Relaxed structures from a DFT study of the surface groups on GaAs(100)-(2×2), ending in As dimers with one H each

They can include metastable forms, forms that only their symmetry keeps from distorting, and reference structures, such as a clean host or a free molecule. Many lattices were held, and may come from another functional. Learned potentials proposed many of the starting structures, and made any amorphous part.

A slab (40 As, 32 Ga and 8 H atoms), relaxed in r2SCAN+rVV10 with the first 36 atoms held:
80
Lattice="11.2952 0 0 0 11.2952 0 0 0 24" pbc="T T F"
H 3.93 3.989 4.75
H 10.189 4.482 4.75
H 9.578 9.637 4.75
H 4.541 10.13 4.75
As 6.582 0.918 5.799
As 1.889 1.906 5.799
As 0.935 6.565 5.799
As 7.537 7.554 5.799
As 3.645 3.647 6.194
As 10.473 4.824 6.194
As 9.293 9.295 6.194
As 4.826 10.472 6.194
Ga 2.819 0.202 7.323
Ga 5.653 2.621 7.323
Ga 0.199 2.83 7.339
Ga 2.625 5.642 7.339
Ga 8.466 5.85 7.323
Ga 0.005 8.269 7.323
Ga 5.846 8.477 7.339
Ga 8.273 11.289 7.339
As 9.883 1.412 8.649
As 7.059 4.236 8.614
As 4.236 7.059 8.649
As 1.412 9.883 8.614
As 4.236 1.412 8.875
As 1.412 4.236 8.908
As 9.883 7.059 8.875
As 7.059 9.883 8.908
Ga 0 0 10.183
Ga 5.648 0 10.183
Ga 2.824 2.824 10.183
Ga 8.471 2.824 10.183
Ga 0 5.648 10.183
Ga 5.648 5.648 10.183
Ga 2.824 8.471 10.183
Ga 8.471 8.471 10.183
As 1.453 1.361 11.602
As 7.02 1.46 11.601
As 4.291 4.19 11.588
As 9.831 4.279 11.589
As 7.1 7.009 11.602
As 1.372 7.108 11.601
As 9.938 9.838 11.588
As 4.183 9.926 11.589
Ga 11.273 2.82 12.864
Ga 2.845 5.646 12.862
Ga 5.626 8.467 12.864
Ga 8.493 11.293 12.863
Ga 5.652 2.844 13.149
Ga 8.467 5.622 13.149
Ga 0.004 8.492 13.148
Ga 2.819 11.269 13.149
As 9.883 1.407 14.228
As 1.413 4.231 14.192
As 4.235 7.055 14.228
As 7.061 9.878 14.193
As 4.236 1.409 14.616
As 9.883 7.057 14.616
As 7.061 4.23 14.657
As 1.414 9.877 14.656
Ga 11.267 0.235 15.849
Ga 2.589 2.851 15.82
Ga 0.232 5.609 15.819
Ga 5.619 5.883 15.849
Ga 8.237 8.498 15.821
Ga 5.88 11.256 15.82
Ga 8.497 2.573 15.851
Ga 2.85 8.221 15.851
As 10.479 3.636 16.968
As 3.637 4.822 16.968
As 4.831 9.284 16.968
As 9.284 10.471 16.969
As 7.536 0.904 17.384
As 0.931 1.907 17.38
As 1.888 6.551 17.383
As 6.579 7.554 17.381
H 10.161 3.984 18.406
H 3.955 4.474 18.407
H 4.514 9.632 18.407
H 9.603 10.122 18.407

A slab (40 As, 32 Ga and 8 H atoms), relaxed in rev-vdW-DF2 with the first 36 atoms held:
80
Lattice="11.2952 0 0 0 11.2952 0 0 0 24" pbc="T T F"
H 3.93 3.989 4.75
H 10.189 4.482 4.75
H 9.578 9.637 4.75
H 4.541 10.13 4.75
As 6.582 0.918 5.799
As 1.889 1.906 5.799
As 0.935 6.565 5.799
As 7.537 7.554 5.799
As 3.645 3.647 6.194
As 10.473 4.824 6.194
As 9.293 9.295 6.194
As 4.826 10.472 6.194
Ga 2.819 0.202 7.323
Ga 5.653 2.621 7.323
Ga 0.199 2.83 7.339
Ga 2.625 5.642 7.339
Ga 8.466 5.85 7.323
Ga 0.005 8.269 7.323
Ga 5.846 8.477 7.339
Ga 8.273 11.289 7.339
As 9.883 1.412 8.649
As 7.059 4.236 8.614
As 4.236 7.059 8.649
As 1.412 9.883 8.614
As 4.236 1.412 8.875
As 1.412 4.236 8.908
As 9.883 7.059 8.875
As 7.059 9.883 8.908
Ga 0 0 10.183
Ga 5.648 0 10.183
Ga 2.824 2.824 10.183
Ga 8.471 2.824 10.183
Ga 0 5.648 10.183
Ga 5.648 5.648 10.183
Ga 2.824 8.471 10.183
Ga 8.471 8.471 10.183
As 1.454 1.363 11.638
As 7.018 1.458 11.638
As 4.289 4.189 11.621
As 9.832 4.281 11.62
As 7.102 7.01 11.638
As 1.371 7.106 11.638
As 9.937 9.836 11.621
As 4.184 9.929 11.62
Ga 8.498 0 12.929
Ga 11.269 2.822 12.929
Ga 2.85 5.647 12.929
Ga 5.622 8.469 12.929
Ga 5.651 2.848 13.213
Ga 8.469 5.621 13.212
Ga 0.003 8.496 13.213
Ga 2.821 11.268 13.212
As 9.882 1.413 14.33
As 1.412 4.235 14.29
As 4.234 7.06 14.33
As 7.06 9.882 14.289
As 4.235 1.412 14.704
As 7.06 4.234 14.745
As 9.882 7.059 14.704
As 1.412 9.882 14.745
Ga 2.58 2.843 15.943
Ga 0.243 5.627 15.943
Ga 8.228 8.491 15.943
Ga 5.891 11.275 15.943
Ga 11.279 0.246 15.975
Ga 8.487 2.578 15.978
Ga 5.632 5.893 15.975
Ga 2.84 8.226 15.978
As 10.474 3.653 17.105
As 3.646 4.817 17.102
As 4.826 9.3 17.104
As 9.294 10.465 17.102
As 7.533 0.917 17.554
As 0.939 1.904 17.553
As 1.886 6.565 17.553
As 6.587 7.552 17.553
H 10.145 4.012 18.555
H 3.975 4.456 18.552
H 4.497 9.66 18.555
H 9.622 10.103 18.552

A slab (40 As, 32 Ga and 8 H atoms), relaxed in PBEsol with the first 36 atoms held:
80
Lattice="11.2952 0 0 0 11.2952 0 0 0 24" pbc="T T F"
H 3.93 3.989 4.75
H 10.189 4.482 4.75
H 9.578 9.637 4.75
H 4.541 10.13 4.75
As 6.582 0.918 5.799
As 1.889 1.906 5.799
As 0.935 6.565 5.799
As 7.537 7.554 5.799
As 3.645 3.647 6.194
As 10.473 4.824 6.194
As 9.293 9.295 6.194
As 4.826 10.472 6.194
Ga 2.819 0.202 7.323
Ga 5.653 2.621 7.323
Ga 0.199 2.83 7.339
Ga 2.625 5.642 7.339
Ga 8.466 5.85 7.323
Ga 0.005 8.269 7.323
Ga 5.846 8.477 7.339
Ga 8.273 11.289 7.339
As 9.883 1.412 8.649
As 7.059 4.236 8.614
As 4.236 7.059 8.649
As 1.412 9.883 8.614
As 4.236 1.412 8.875
As 1.412 4.236 8.908
As 9.883 7.059 8.875
As 7.059 9.883 8.908
Ga 0 0 10.183
Ga 5.648 0 10.183
Ga 2.824 2.824 10.183
Ga 8.471 2.824 10.183
Ga 0 5.648 10.183
Ga 5.648 5.648 10.183
Ga 2.824 8.471 10.183
Ga 8.471 8.471 10.183
As 1.455 1.36 11.609
As 7.017 1.462 11.609
As 4.292 4.187 11.594
As 9.829 4.282 11.594
As 7.103 7.008 11.609
As 1.369 7.109 11.609
As 9.94 9.835 11.594
As 4.181 9.93 11.594
Ga 8.497 0 12.87
Ga 11.27 2.82 12.871
Ga 2.849 5.648 12.87
Ga 5.623 8.467 12.871
Ga 5.652 2.847 13.166
Ga 8.467 5.621 13.166
Ga 0.004 8.494 13.166
Ga 2.82 11.269 13.166
As 9.883 1.41 14.245
As 1.413 4.233 14.203
As 4.235 7.058 14.244
As 7.061 9.88 14.203
As 4.235 1.411 14.634
As 9.882 7.058 14.634
As 7.06 4.233 14.674
As 1.413 9.88 14.674
Ga 2.579 2.85 15.838
Ga 0.244 5.616 15.835
Ga 8.226 8.498 15.838
Ga 5.892 11.263 15.835
Ga 11.271 0.244 15.869
Ga 8.495 2.574 15.871
Ga 5.623 5.892 15.869
Ga 2.848 8.221 15.87
As 10.485 3.638 16.972
As 3.633 4.828 16.973
As 4.837 9.285 16.972
As 9.28 10.476 16.973
As 7.54 0.906 17.411
As 0.929 1.912 17.411
As 1.893 6.553 17.41
As 6.577 7.56 17.411
H 10.169 3.987 18.423
H 3.948 4.48 18.424
H 4.522 9.634 18.423
H 9.595 10.128 18.424
